Relaxed point defects in BiAlO3 (R3c)

Each is one defect in a periodic cell, named by the atoms that it adds and removes. Nearby atoms may have rearranged, and its site needn't be the most stable one. Unless it was free, the lattice is the bulk crystal's, which may come from another functional.

One O vacancy (Al16Bi16O47, charge -2), loosely relaxed in r2SCAN:
79
Lattice="-5.3726 -9.3057 0 -10.7452 0 0 -5.3726 -3.1019 -8.9051" pbc="T T T"
Al -10.732 -6.199 -8.272
Al -13.436 -10.881 -8.162
Al -18.829 -10.827 -8.162
Al -16.099 -6.25 -8.201
O -12.29 -6.719 -7.256
O -15.81 -4.672 -7.276
O -17.531 -11.78 -7.203
O -14.933 -11.465 -7.209
O -9.598 -11.473 -7.186
O -18.626 -9.242 -7.208
O -13.214 -9.225 -7.227
O -14.873 -7.253 -7.221
O -9.434 -7.048 -7.157
O -6.857 -6.823 -7.22
O -10.612 -4.577 -7.239
O -6.815 -2.634 -7.162
Bi -8.162 -4.809 -6.773
Bi -13.313 -4.654 -6.812
Bi -10.859 -9.438 -6.693
Bi -16.072 -9.274 -6.702
Al -5.338 -3.343 -6.091
Al -13.452 -7.718 -5.95
Al -8.117 -7.812 -5.931
Al -10.688 -3.062 -5.928
O -13.697 -6.067 -5.068
O -14.776 -8.614 -4.951
O -17.369 -8.433 -4.987
O -6.62 -4.258 -5.034
O -12.041 -4.043 -5.002
O -9.286 -3.862 -5.004
O -14.678 -3.642 -4.951
O -16.333 -10.824 -4.927
O -9.388 -8.821 -4.947
O -11.946 -8.163 -4.903
O -8.281 -6.251 -4.911
Bi -12.692 -10.945 -4.77
Bi -18.737 -10.863 -4.519
Bi -16.124 -6.337 -4.504
Bi -10.755 -6.096 -4.537
Al -16.057 -9.372 -3.693
Al -8.077 -4.674 -3.71
Al -13.489 -4.637 -3.735
Al -10.718 -9.097 -3.621
O -6.918 -9.927 -2.765
O -12.199 -5.652 -2.799
O -14.946 -5.354 -2.802
O -13.227 -3.052 -2.764
O -4.179 -0.997 -2.77
O -12.238 -9.77 -2.737
O -15.986 -7.768 -2.702
O -10.458 -7.611 -2.709
O -6.812 -5.681 -2.713
O -9.586 -5.229 -2.739
O -7.877 -3.186 -2.594
Bi -5.501 -2.96 -2.621
O -9.577 -0.974 -2.547
Bi -13.437 -7.694 -2.301
Bi -7.991 -7.728 -2.271
Bi -10.652 -3.049 -2.314
Al -10.737 -6.172 -1.485
Al -5.374 -6.157 -1.461
Al -2.694 -1.572 -1.481
Al -8.069 -1.548 -1.549
O -12.036 -7.182 -0.56
O -11.88 -2.124 -0.56
O -6.513 -2.08 -0.609
O -13.68 -9.256 -0.493
O -8.299 -9.247 -0.544
O -6.635 -7.216 -0.487
O -14.63 -6.819 -0.537
O -9.235 -6.786 -0.515
O -11.016 -4.591 -0.548
O -5.609 -4.625 -0.458
O -9.294 -2.58 -0.503
O -3.864 -2.504 -0.419
Bi -16.049 -9.357 -0.185
Bi -10.761 -9.286 -0.071
Bi -7.99 -4.65 -0.127
Bi -2.749 -4.612 -0.037

One O vacancy (Al16Bi16O47, charge -4), loosely relaxed in r2SCAN:
79
Lattice="-5.3726 -9.3057 0 -10.7452 0 0 -5.3726 -3.1019 -8.9051" pbc="T T T"
Al -10.752 -6.198 -8.263
Al -13.463 -10.921 -8.205
Al -18.854 -10.836 -8.158
Al -16.099 -6.251 -8.199
O -6.824 -2.821 -7.423
O -15.755 -4.687 -7.257
O -17.529 -11.743 -7.182
O -14.907 -11.475 -7.184
O -9.616 -11.454 -7.172
O -13.212 -9.256 -7.229
O -18.641 -9.229 -7.24
O -14.883 -7.279 -7.239
O -6.88 -6.795 -7.221
O -12.322 -6.735 -7.247
O -10.651 -4.596 -7.176
O -9.448 -7.051 -7.145
Bi -8.21 -4.803 -6.783
Bi -13.325 -4.629 -6.838
Bi -10.809 -9.479 -6.692
Bi -16.024 -9.329 -6.721
Al -5.425 -3.333 -6.091
Al -13.449 -7.697 -5.955
Al -8.125 -7.825 -5.935
Al -10.683 -3.071 -5.941
O -13.753 -6.03 -5.094
O -6.61 -4.443 -5.061
O -9.384 -8.858 -4.963
O -14.775 -8.62 -4.975
O -17.383 -8.473 -5.013
O -12.087 -3.998 -4.981
O -9.312 -3.889 -4.972
O -16.292 -10.831 -4.924
O -11.957 -8.001 -4.857
O -8.329 -6.308 -4.864
O -14.735 -3.606 -4.901
Bi -12.549 -10.878 -4.823
Bi -10.747 -6.076 -4.574
Bi -18.717 -10.865 -4.526
Bi -16.12 -6.368 -4.538
Al -16.017 -9.385 -3.695
Al -8.075 -4.67 -3.713
Al -13.501 -4.63 -3.738
Al -10.804 -9.12 -3.614
O -6.875 -9.964 -2.775
O -10.397 -7.582 -2.756
O -12.209 -5.669 -2.809
O -14.951 -5.377 -2.814
Bi -5.495 -2.913 -2.835
O -4.137 -0.996 -2.777
O -16.01 -7.788 -2.714
O -6.828 -5.68 -2.695
O -9.576 -5.181 -2.684
O -13.24 -3.069 -2.729
O -7.818 -3.163 -2.596
O -9.515 -0.968 -2.551
O -12.103 -9.562 -2.284
Bi -13.435 -7.698 -2.305
Bi -8.003 -7.738 -2.325
Bi -10.612 -3.04 -2.319
Al -10.733 -6.158 -1.499
Al -5.38 -6.151 -1.483
Al -2.713 -1.578 -1.491
Al -8.042 -1.517 -1.505
O -8.336 -9.229 -0.628
O -12.029 -7.193 -0.578
O -11.057 -4.584 -0.55
O -6.643 -7.207 -0.501
O -14.64 -6.825 -0.543
O -9.241 -6.774 -0.523
O -9.292 -2.612 -0.517
O -11.88 -2.099 -0.545
O -6.555 -2.092 -0.49
O -13.706 -9.284 -0.36
O -5.596 -4.641 -0.43
O -3.855 -2.474 -0.361
Bi -16.115 -9.333 -0.213
Bi -10.862 -9.336 -0.157
Bi -7.958 -4.683 -0.143
Bi -2.766 -4.605 -0.051

One O vacancy (Al16Bi16O47, charge -3, atomic moments summing to 0.8 μB), relaxed in r2SCAN:
79
Lattice="-5.3726 -9.3057 0 -10.7452 0 0 -5.3726 -3.1019 -8.9051" pbc="T T T"
Al -10.743 -6.205 -8.273
Al -13.457 -10.905 -8.195
Al -18.846 -10.837 -8.159
Al -16.098 -6.252 -8.202
O -15.769 -4.687 -7.259
O -6.805 -2.748 -7.335
O -17.526 -11.763 -7.198
O -14.92 -11.482 -7.208
O -9.604 -11.462 -7.164
O -18.631 -9.235 -7.231
O -13.212 -9.249 -7.227
O -14.877 -7.273 -7.237
O -6.87 -6.804 -7.222
O -12.307 -6.734 -7.237
O -10.638 -4.59 -7.204
O -9.438 -7.045 -7.146
Bi -8.205 -4.818 -6.782
Bi -13.298 -4.662 -6.844
Bi -10.826 -9.469 -6.704
Bi -16.056 -9.301 -6.717
Al -5.373 -3.34 -6.102
Al -13.455 -7.712 -5.952
Al -8.123 -7.824 -5.934
Al -10.69 -3.066 -5.939
O -13.735 -6.044 -5.085
O -9.394 -8.851 -4.96
O -14.784 -8.613 -4.968
O -17.381 -8.46 -5.005
O -6.614 -4.32 -5.033
O -12.082 -4.016 -4.996
O -9.32 -3.89 -4.986
O -16.307 -10.829 -4.929
O -11.958 -8.108 -4.87
O -8.297 -6.28 -4.886
O -14.741 -3.6 -4.885
Bi -12.649 -10.893 -4.829
Bi -10.748 -6.088 -4.552
Bi -18.721 -10.878 -4.525
Bi -16.124 -6.346 -4.519
Al -16.038 -9.378 -3.696
Al -8.081 -4.663 -3.712
Al -13.499 -4.634 -3.735
Al -10.753 -9.108 -3.606
O -6.892 -9.951 -2.772
O -12.205 -5.67 -2.812
O -14.949 -5.372 -2.807
Bi -5.508 -2.924 -2.769
O -4.152 -1.004 -2.78
O -16.015 -7.772 -2.718
O -10.407 -7.587 -2.741
O -6.826 -5.668 -2.7
O -9.586 -5.199 -2.712
O -13.227 -3.066 -2.738
O -7.853 -3.163 -2.6
O -9.54 -0.962 -2.551
O -12.147 -9.643 -2.445
Bi -13.434 -7.718 -2.294
Bi -7.98 -7.733 -2.305
Bi -10.624 -3.037 -2.317
Al -10.734 -6.163 -1.494
Al -5.374 -6.148 -1.473
Al -2.705 -1.578 -1.488
Al -8.052 -1.527 -1.518
O -8.318 -9.234 -0.6
O -12.028 -7.197 -0.576
O -11.047 -4.586 -0.552
O -6.639 -7.207 -0.497
O -14.639 -6.827 -0.535
O -9.235 -6.772 -0.523
O -9.295 -2.6 -0.511
O -11.878 -2.1 -0.545
O -6.55 -2.096 -0.518
O -13.699 -9.269 -0.411
O -5.598 -4.641 -0.429
O -3.855 -2.48 -0.375
Bi -16.104 -9.341 -0.194
Bi -10.822 -9.327 -0.12
Bi -7.972 -4.676 -0.14
Bi -2.753 -4.611 -0.051

One O vacancy (Al16Bi16O47, charge -1, atomic moments summing to 0.8 μB), relaxed in r2SCAN:
79
Lattice="-5.3726 -9.3057 0 -10.7452 0 0 -5.3726 -3.1019 -8.9051" pbc="T T T"
Al -13.439 -10.885 -8.166
Al -18.826 -10.841 -8.164
Al -16.106 -6.248 -8.21
Al -10.744 -6.212 -8.201
O -15.822 -4.663 -7.291
O -17.544 -11.81 -7.196
O -14.948 -11.472 -7.22
O -9.594 -11.475 -7.207
O -13.21 -9.268 -7.178
O -18.626 -9.247 -7.207
O -14.848 -7.246 -7.237
O -9.414 -7.052 -7.179
O -12.265 -6.771 -7.218
O -6.845 -6.827 -7.218
O -10.59 -4.59 -7.239
O -6.813 -2.619 -7.202
Bi -8.144 -4.778 -6.762
Bi -13.344 -4.655 -6.784
Bi -10.838 -9.455 -6.673
Bi -16.078 -9.286 -6.694
Al -5.344 -3.306 -6.106
Al -8.101 -7.792 -5.934
Al -13.441 -7.734 -5.923
Al -10.706 -3.068 -5.93
O -14.779 -8.623 -4.954
O -17.356 -8.406 -4.983
O -13.689 -6.093 -5.036
O -6.639 -4.15 -5.044
O -12.022 -4.077 -4.995
O -9.282 -3.841 -5.015
O -14.652 -3.658 -5.006
O -16.348 -10.819 -4.937
O -9.386 -8.786 -4.95
O -11.956 -8.243 -4.887
O -8.247 -6.213 -4.933
Bi -7.461 -1.664 -4.721
Bi -18.773 -10.851 -4.523
Bi -16.128 -6.312 -4.501
Bi -10.747 -6.104 -4.519
Al -16.072 -9.356 -3.698
Al -8.061 -4.656 -3.717
Al -13.47 -4.639 -3.739
Al -10.728 -9.119 -3.617
O -6.925 -9.9 -2.769
O -12.188 -5.656 -2.79
O -4.198 -5.295 -2.785
O -13.236 -3.042 -2.784
O -4.174 -1.001 -2.803
O -12.238 -9.824 -2.743
O -15.963 -7.731 -2.721
O -10.468 -7.626 -2.693
O -6.794 -5.642 -2.728
O -9.568 -5.222 -2.743
O -7.834 -3.087 -2.728
O -9.588 -0.967 -2.558
Bi -13.429 -7.718 -2.296
Bi -8.009 -7.713 -2.276
Bi -5.387 -3.068 -2.345
Bi -10.669 -3.039 -2.327
Al -8.068 -1.549 -1.556
Al -10.74 -6.172 -1.479
Al -5.37 -6.178 -1.47
Al -2.691 -1.547 -1.506
O -8.318 -9.237 -0.56
O -11.903 -2.123 -0.567
O -6.547 -2.128 -0.575
O -13.674 -9.263 -0.502
O -12.035 -7.184 -0.546
O -6.639 -7.196 -0.5
O -14.622 -6.817 -0.543
O -9.235 -6.768 -0.503
O -11.014 -4.591 -0.548
O -5.573 -4.587 -0.518
O -9.295 -2.607 -0.542
O -3.94 -2.513 -0.531
Bi -16.063 -9.352 -0.187
Bi -10.767 -9.294 -0.058
Bi -8.036 -4.67 -0.066
Bi -2.712 -4.654 -0.031

Bi in place of one Al atom (Al15Bi17O48), loosely relaxed in r2SCAN:
80
Lattice="-5.3726 -9.3057 0 -10.7452 0 0 -5.3726 -3.1019 -8.9051" pbc="T T T"
Al -13.479 -10.87 -8.204
Al -18.787 -10.816 -8.212
Al -16.087 -6.253 -8.203
Al -10.744 -6.206 -8.22
O -9.627 -11.228 -7.4
O -15.652 -4.686 -7.378
O -6.97 -2.732 -7.38
O -15.009 -11.452 -7.26
O -18.52 -9.215 -7.251
O -14.828 -7.287 -7.25
O -9.444 -7.142 -7.232
O -12.213 -6.871 -7.247
O -6.824 -6.801 -7.154
O -10.582 -4.617 -7.233
O -12.21 -2.527 -7.156
O -13.201 -9.324 -7.145
Bi -10.81 -9.145 -6.777
Bi -8.152 -4.795 -6.768
Bi -13.263 -4.678 -6.774
Bi -16.116 -9.312 -6.748
Al -8.064 -7.792 -5.943
Al -13.45 -7.737 -5.946
Al -10.715 -3.105 -5.947
Bi -5.369 -3.098 -5.805
O -16.282 -10.815 -4.961
O -11.278 -10.449 -4.964
O -9.345 -8.797 -5.032
O -17.334 -8.424 -4.953
O -13.678 -6.12 -5.038
O -9.207 -3.723 -5.032
O -14.172 -3.64 -4.953
O -14.718 -8.71 -4.946
O -11.959 -8.15 -4.925
O -8.42 -6.291 -4.916
O -6.792 -4.521 -4.946
O -11.826 -4.172 -4.921
Bi -10.735 -6.201 -4.558
Bi -18.716 -10.782 -4.507
Bi -13.552 -10.835 -4.506
Bi -16.089 -6.329 -4.503
Al -16.118 -9.316 -3.69
Al -10.784 -9.239 -3.695
Al -13.353 -4.662 -3.692
Al -8.096 -4.725 -3.688
O -4.216 -5.23 -2.843
O -7.777 -3.063 -2.83
O -4.132 -1.052 -2.838
O -12.292 -9.86 -2.717
O -6.864 -9.915 -2.726
O -15.886 -7.74 -2.714
O -10.463 -7.712 -2.716
O -12.178 -5.701 -2.721
O -6.816 -5.713 -2.697
O -9.586 -5.228 -2.718
O -13.143 -3.066 -2.697
O -9.5 -1.008 -2.716
Bi -13.41 -7.758 -2.314
Bi -8.061 -7.739 -2.311
Bi -10.755 -3.121 -2.309
Bi -5.368 -3.102 -2.272
Al -10.742 -6.212 -1.497
Al -5.369 -6.206 -1.5
Al -8.061 -1.556 -1.504
Al -2.688 -1.559 -1.502
O -8.406 -9.24 -0.619
O -14.534 -6.703 -0.616
O -5.555 -4.597 -0.56
O -9.277 -2.675 -0.609
O -3.977 -2.517 -0.551
O -6.575 -2.189 -0.56
O -13.678 -9.256 -0.52
O -11.973 -7.244 -0.523
O -6.62 -7.22 -0.501
O -9.227 -6.762 -0.521
O -11.018 -4.622 -0.525
O -11.93 -2.15 -0.507
Bi -16.121 -9.316 -0.128
Bi -10.764 -9.309 -0.096
Bi -8.055 -4.681 -0.096
Bi -13.413 -4.646 -0.091

Al in place of one Bi atom (Al17Bi15O48, charge -2), loosely relaxed in r2SCAN:
80
Lattice="-5.3726 -9.3057 0 -10.7452 0 0 -5.3726 -3.1019 -8.9051" pbc="T T T"
Al -5.363 -3.122 -8.535
Al -18.835 -10.853 -8.191
Al -13.412 -10.883 -8.192
Al -16.099 -6.188 -8.192
Al -10.743 -6.198 -8.19
O -9.59 -11.495 -7.277
O -15.888 -4.574 -7.275
O -6.742 -2.575 -7.288
O -14.924 -11.469 -7.211
O -18.586 -9.256 -7.216
O -13.201 -9.287 -7.19
O -14.838 -7.21 -7.219
O -9.451 -7.163 -7.225
O -12.232 -6.842 -7.236
O -6.843 -6.816 -7.19
O -10.552 -4.597 -7.232
O -12.171 -2.517 -7.19
Bi -10.746 -9.299 -6.756
Bi -8.068 -4.651 -6.757
Bi -13.417 -4.646 -6.754
Bi -16.112 -9.298 -6.728
Al -13.427 -7.76 -5.962
Al -8.052 -7.751 -5.954
Al -10.749 -3.095 -5.96
Al -5.372 -3.102 -5.937
O -16.323 -10.806 -4.981
O -10.941 -10.801 -5.021
O -14.7 -8.744 -4.985
O -9.327 -8.74 -5.001
O -17.314 -8.375 -4.98
O -11.929 -8.363 -5
O -13.642 -6.153 -5.012
O -8.272 -6.148 -4.995
O -12.019 -4.093 -5.001
O -6.655 -4.08 -5.02
O -14.632 -3.734 -5.019
O -9.256 -3.716 -5.003
Bi -13.443 -10.878 -4.536
Bi -18.817 -10.843 -4.524
Bi -16.102 -6.194 -4.523
Bi -10.744 -6.207 -4.498
Al -16.118 -9.306 -3.681
Al -10.75 -9.301 -3.734
Al -13.425 -4.654 -3.735
Al -8.063 -4.658 -3.732
O -12.232 -9.943 -2.8
O -6.889 -9.943 -2.78
O -15.906 -7.685 -2.776
O -10.521 -7.71 -2.772
O -12.157 -5.643 -2.774
O -6.766 -5.614 -2.792
O -9.554 -5.27 -2.774
O -4.179 -5.263 -2.789
O -13.238 -3.055 -2.797
O -7.832 -3.062 -2.786
O -9.453 -0.991 -2.766
O -4.11 -0.995 -2.781
Bi -5.378 -3.09 -2.294
Bi -13.473 -7.797 -2.247
Bi -7.993 -7.757 -2.24
Bi -10.761 -3.024 -2.243
Al -10.741 -6.197 -1.503
Al -5.358 -6.219 -1.485
Al -8.083 -1.544 -1.491
Al -2.678 -1.53 -1.481
O -8.335 -9.237 -0.556
O -14.574 -6.755 -0.552
O -5.57 -4.588 -0.555
O -3.975 -2.533 -0.555
O -6.567 -2.181 -0.559
O -13.473 -9.25 -0.539
O -11.998 -7.178 -0.533
O -6.723 -7.043 -0.536
O -9.269 -6.809 -0.529
O -10.953 -4.619 -0.531
O -9.306 -2.603 -0.55
O -12.034 -2.318 -0.53
Bi -10.825 -9.277 -0.088
Bi -8.026 -4.716 -0.09
Bi -13.379 -4.596 -0.07

Al in place of one Bi atom (Al17Bi15O48), loosely relaxed in r2SCAN:
80
Lattice="-5.3726 -9.3057 0 -10.7452 0 0 -5.3726 -3.1019 -8.9051" pbc="T T T"
Al -5.719 -3.139 -8.502
Al -18.915 -10.911 -8.217
Al -13.478 -10.884 -8.195
Al -10.734 -6.202 -8.152
Al -16.096 -6.117 -8.187
O -9.786 -11.515 -7.438
O -15.038 -11.4 -7.259
O -13.103 -9.297 -7.262
O -6.872 -6.773 -7.257
O -18.644 -9.294 -7.207
O -14.833 -7.198 -7.244
O -9.466 -7.171 -7.176
O -12.231 -6.811 -7.199
O -10.534 -4.586 -7.214
O -15.89 -4.547 -7.223
O -6.935 -2.684 -7.21
O -12.282 -2.574 -7.191
Bi -16.145 -9.271 -6.776
Bi -10.745 -9.291 -6.777
Bi -8.12 -4.704 -6.72
Bi -13.438 -4.638 -6.75
Al -13.412 -7.756 -5.969
Al -10.778 -3.087 -5.959
Al -8.069 -7.747 -5.94
Al -5.386 -3.131 -5.912
O -10.961 -10.805 -5.056
O -14.677 -8.789 -5.059
O -16.382 -10.782 -5.016
O -9.298 -8.764 -4.954
O -17.287 -8.322 -5.018
O -11.911 -8.347 -4.988
O -13.673 -6.157 -4.986
O -12.011 -4.109 -4.974
O -14.6 -3.677 -4.994
O -9.255 -3.666 -5.001
O -8.295 -6.157 -4.942
O -6.633 -4.123 -4.942
Bi -18.796 -10.823 -4.518
Bi -16.068 -6.201 -4.509
Bi -10.766 -6.204 -4.513
Bi -8.049 -1.583 -4.525
Al -16.099 -9.296 -3.751
Al -10.73 -9.317 -3.737
Al -8.037 -4.675 -3.698
Al -13.401 -4.629 -3.702
O -12.217 -9.95 -2.795
O -6.909 -9.842 -2.82
O -15.781 -7.705 -2.824
O -12.157 -5.666 -2.761
O -9.595 -5.187 -2.765
O -4.181 -5.221 -2.777
O -7.827 -3.074 -2.76
O -9.453 -1.004 -2.813
O -4.114 -1.046 -2.777
O -10.469 -7.707 -2.749
O -6.793 -5.726 -2.678
O -13.12 -3.033 -2.699
Bi -13.396 -7.794 -2.296
Bi -8.051 -7.785 -2.322
Bi -5.334 -3.121 -2.258
Bi -10.672 -3.045 -2.326
Al -5.339 -6.325 -1.473
Al -10.726 -6.149 -1.497
Al -8.051 -1.541 -1.502
Al -2.659 -1.487 -1.479
O -13.606 -9.249 -0.592
O -8.481 -9.212 -0.567
O -14.521 -6.772 -0.592
O -9.148 -6.697 -0.557
O -11.041 -4.471 -0.576
O -6.413 -7.649 -0.507
O -11.937 -7.169 -0.506
O -5.566 -4.692 -0.497
O -9.285 -2.569 -0.542
O -3.902 -2.57 -0.518
O -6.549 -2.214 -0.533
O -11.786 -1.663 -0.471
Bi -10.841 -9.287 -0.092
Bi -13.448 -4.698 -0.069
Bi -8.028 -4.582 -0.089

Al in place of one Bi atom (Al17Bi15O48, charge -1, atomic moments summing to 0.5 μB), loosely relaxed in r2SCAN:
80
Lattice="-5.3726 -9.3057 0 -10.7452 0 0 -5.3726 -3.1019 -8.9051" pbc="T T T"
Al -5.372 -3.125 -8.468
Al -18.836 -10.87 -8.199
Al -13.405 -10.878 -8.201
Al -16.109 -6.18 -8.199
Al -10.744 -6.202 -8.186
O -9.616 -11.479 -7.287
O -15.863 -4.566 -7.277
O -6.753 -2.604 -7.291
O -14.935 -11.462 -7.231
O -18.579 -9.263 -7.223
O -13.184 -9.286 -7.201
O -14.846 -7.212 -7.226
O -9.469 -7.194 -7.221
O -12.246 -6.819 -7.232
O -6.863 -6.794 -7.21
O -10.525 -4.605 -7.223
O -12.185 -2.547 -7.203
Bi -10.748 -9.281 -6.754
Bi -8.067 -4.666 -6.752
Bi -13.4 -4.648 -6.752
Bi -16.112 -9.301 -6.746
Al -13.427 -7.754 -5.96
Al -8.056 -7.752 -5.957
Al -10.744 -3.099 -5.959
Al -5.37 -3.1 -5.904
O -16.341 -10.801 -4.998
O -10.969 -10.796 -5.021
O -14.695 -8.75 -4.993
O -9.32 -8.754 -4.998
O -17.302 -8.355 -4.995
O -11.922 -8.349 -5.001
O -13.66 -6.149 -5.008
O -8.289 -6.146 -5.001
O -12.01 -4.102 -4.996
O -6.643 -4.098 -5.013
O -14.614 -3.707 -5.01
O -9.243 -3.698 -5.003
Bi -18.804 -10.851 -4.508
Bi -13.444 -10.864 -4.511
Bi -16.11 -6.212 -4.509
Bi -10.745 -6.206 -4.502
Al -16.117 -9.306 -3.705
Al -10.744 -9.3 -3.731
Al -13.426 -4.656 -3.729
Al -8.063 -4.653 -3.731
O -12.246 -9.92 -2.792
O -6.892 -9.919 -2.79
O -15.887 -7.694 -2.782
O -10.509 -7.709 -2.771
O -12.165 -5.658 -2.772
O -6.781 -5.642 -2.783
O -9.566 -5.253 -2.779
O -4.191 -5.252 -2.786
O -13.209 -3.056 -2.778
O -7.816 -3.059 -2.78
O -9.462 -1.008 -2.783
O -4.112 -1.01 -2.781
Bi -13.451 -7.791 -2.255
Bi -8.003 -7.748 -2.256
Bi -5.368 -3.095 -2.28
Bi -10.76 -3.045 -2.255
Al -10.743 -6.198 -1.509
Al -5.367 -6.223 -1.482
Al -8.076 -1.541 -1.484
Al -2.668 -1.532 -1.479
O -8.352 -9.239 -0.559
O -14.579 -6.752 -0.551
O -13.591 -9.248 -0.548
O -11.996 -7.196 -0.535
O -6.674 -7.142 -0.541
O -9.252 -6.788 -0.536
O -10.979 -4.605 -0.542
O -5.588 -4.595 -0.547
O -9.295 -2.607 -0.549
O -3.954 -2.542 -0.54
O -11.956 -2.194 -0.536
O -6.556 -2.155 -0.546
Bi -10.781 -9.287 -0.085
Bi -8.052 -4.692 -0.086
Bi -13.403 -4.64 -0.079

One interstitial Al atom (Al17Bi16O48, charge +1), loosely relaxed in r2SCAN:
81
Lattice="-5.3726 -9.3057 0 -10.7452 0 0 -5.3726 -3.1019 -8.9051" pbc="T T T"
Al -18.755 -10.914 -8.184
Al -13.406 -10.854 -8.205
Al -16.121 -6.185 -8.195
Al -10.815 -6.226 -8.06
O -20.265 -11.52 -7.269
O -14.839 -11.524 -7.174
O -13.184 -9.304 -7.174
O -14.889 -7.243 -7.247
O -9.507 -7.246 -7.203
O -12.285 -6.859 -7.18
O -6.892 -6.827 -7.246
O -15.865 -4.658 -7.163
O -12.13 -2.604 -7.221
O -6.74 -2.587 -7.237
O -18.596 -9.33 -7.144
O -10.54 -4.685 -7.052
Bi -16.252 -9.196 -6.853
Bi -8.181 -4.677 -6.898
Bi -10.785 -9.224 -6.78
Bi -13.475 -4.667 -6.796
Al -13.446 -7.748 -5.977
Al -10.813 -3.166 -5.973
Al -5.32 -3.133 -6.044
Al -8.096 -7.738 -5.948
O -16.231 -10.802 -5.047
O -14.749 -8.696 -5.023
O -9.337 -8.726 -4.954
O -17.314 -8.353 -5.018
O -11.934 -8.39 -4.982
O -13.677 -6.16 -5.041
O -8.257 -6.108 -5.026
O -11.997 -4.136 -4.951
O -14.559 -3.7 -5.021
O -9.279 -3.69 -4.961
O -10.859 -10.891 -4.936
Bi -13.972 -10.772 -4.945
O -6.559 -3.92 -4.802
Bi -8.143 -10.843 -4.501
Bi -10.764 -6.191 -4.524
Bi -5.422 -6.192 -4.536
Al -13.379 -4.7 -3.815
Al -16.158 -9.258 -3.717
Al -10.725 -9.265 -3.716
Al -8.095 -4.675 -3.738
Al -6.389 -2.491 -3.622
O -14.896 -5.405 -2.861
O -14.82 -10.292 -2.849
O -12.1 -10.155 -2.817
O -17.574 -9.922 -2.785
O -15.886 -7.722 -2.765
O -12.187 -5.689 -2.77
O -6.806 -5.696 -2.76
O -9.583 -5.287 -2.792
O -13.178 -3.064 -2.775
O -9.377 -10.237 -2.735
O -10.551 -7.732 -2.704
O -7.846 -3.108 -2.738
Bi -13.453 -7.736 -2.307
Bi -8.128 -7.716 -2.323
Bi -10.7 -3.05 -2.308
Bi -4.659 -3.432 -1.946
Al -5.424 -6.287 -1.497
Al -10.754 -6.207 -1.499
Al -7.986 -1.585 -1.532
Al -2.577 -1.405 -1.461
O -13.552 -9.262 -0.616
O -8.206 -9.13 -0.585
O -14.604 -6.835 -0.578
O -10.963 -4.562 -0.587
O -6.602 -7.241 -0.509
O -12.028 -7.122 -0.494
O -9.218 -6.749 -0.543
O -9.29 -2.52 -0.545
O -11.87 -2.095 -0.539
O -5.707 -4.753 -0.391
O -6.518 -2.157 -0.405
O -3.827 -2.086 -0.162
Bi -16.111 -9.254 -0.101
Bi -13.353 -4.783 -0.122
Bi -8.071 -4.644 -0.127
Bi -5.352 -0.195 -0.108

One interstitial Al atom (Al17Bi16O48, charge -1), loosely relaxed in r2SCAN:
81
Lattice="-5.3726 -9.3057 0 -10.7452 0 0 -5.3726 -3.1019 -8.9051" pbc="T T T"
Al -18.769 -10.86 -8.278
Al -13.421 -10.833 -8.171
Al -10.796 -6.195 -8.197
Al -16.212 -6.189 -8.1
O -20.234 -11.789 -7.359
O -14.928 -11.567 -7.285
O -12.302 -6.834 -7.267
O -14.921 -7.3 -7.218
O -9.558 -7.331 -7.158
O -6.984 -6.842 -7.236
O -12.158 -2.584 -7.208
O -6.781 -2.649 -7.232
O -18.509 -9.336 -7.059
O -13.293 -9.4 -6.969
Bi -10.878 -9.213 -6.952
O -10.547 -4.748 -7.012
Bi -16.197 -9.292 -6.854
O -15.946 -4.837 -6.897
Bi -13.643 -4.593 -6.949
Bi -8.212 -4.642 -6.86
Al -13.439 -7.752 -5.966
Al -5.502 -3.21 -5.953
Al -10.742 -3.115 -6.036
Al -8.058 -7.692 -5.918
Bi -8.719 -10.6 -5.305
O -8.308 -6.09 -5.07
O -16.281 -10.82 -4.952
O -17.223 -8.286 -4.988
O -11.812 -8.289 -4.999
O -13.603 -6.118 -5.028
O -9.248 -3.69 -4.973
O -11.12 -10.931 -4.87
O -6.647 -4.163 -4.897
O -14.705 -3.715 -4.944
O -14.596 -8.653 -4.753
O -11.994 -3.895 -4.778
Bi -10.856 -6.068 -4.668
Bi -13.462 -10.792 -4.578
O -9.184 -8.503 -4.58
Bi -5.384 -6.083 -4.63
Al -8.037 -4.686 -3.785
Al -12.107 -2.324 -3.763
Al -16.113 -9.253 -3.711
Al -13.495 -4.671 -3.731
Al -10.793 -9.235 -3.646
O -9.57 -5.427 -2.868
O -17.581 -10.049 -2.799
O -12.319 -9.841 -2.824
O -12.186 -5.71 -2.759
O -14.941 -5.379 -2.796
O -6.831 -5.711 -2.748
O -7.744 -3.051 -2.748
O -9.46 -1.004 -2.667
O -13.309 -3.138 -2.621
O -4.235 -1.012 -2.63
O -15.921 -7.815 -2.549
O -10.543 -7.819 -2.462
Bi -13.626 -7.722 -2.473
Bi -8.211 -7.756 -2.446
Bi -5.383 -3.008 -2.43
Bi -10.219 -3.276 -2.108
Al -10.817 -6.219 -1.48
Al -5.414 -6.185 -1.484
Al -2.704 -1.546 -1.499
Al -7.997 -1.423 -1.475
O -13.478 -9.102 -0.652
O -8.227 -9.194 -0.601
O -5.543 -4.528 -0.607
O -6.466 -2.063 -0.581
O -14.583 -6.743 -0.476
O -9.204 -6.701 -0.493
O -11.107 -4.63 -0.452
O -11.884 -2.08 -0.431
O -11.88 -7.131 -0.302
O -6.557 -7.144 -0.344
O -3.847 -2.491 -0.313
Bi -5.5 -9.259 -0.248
Bi -10.784 -9.163 -0.231
Bi -8.16 -4.609 -0.201
Bi -2.755 -4.545 -0.183
O -9.146 -2.181 -0.109
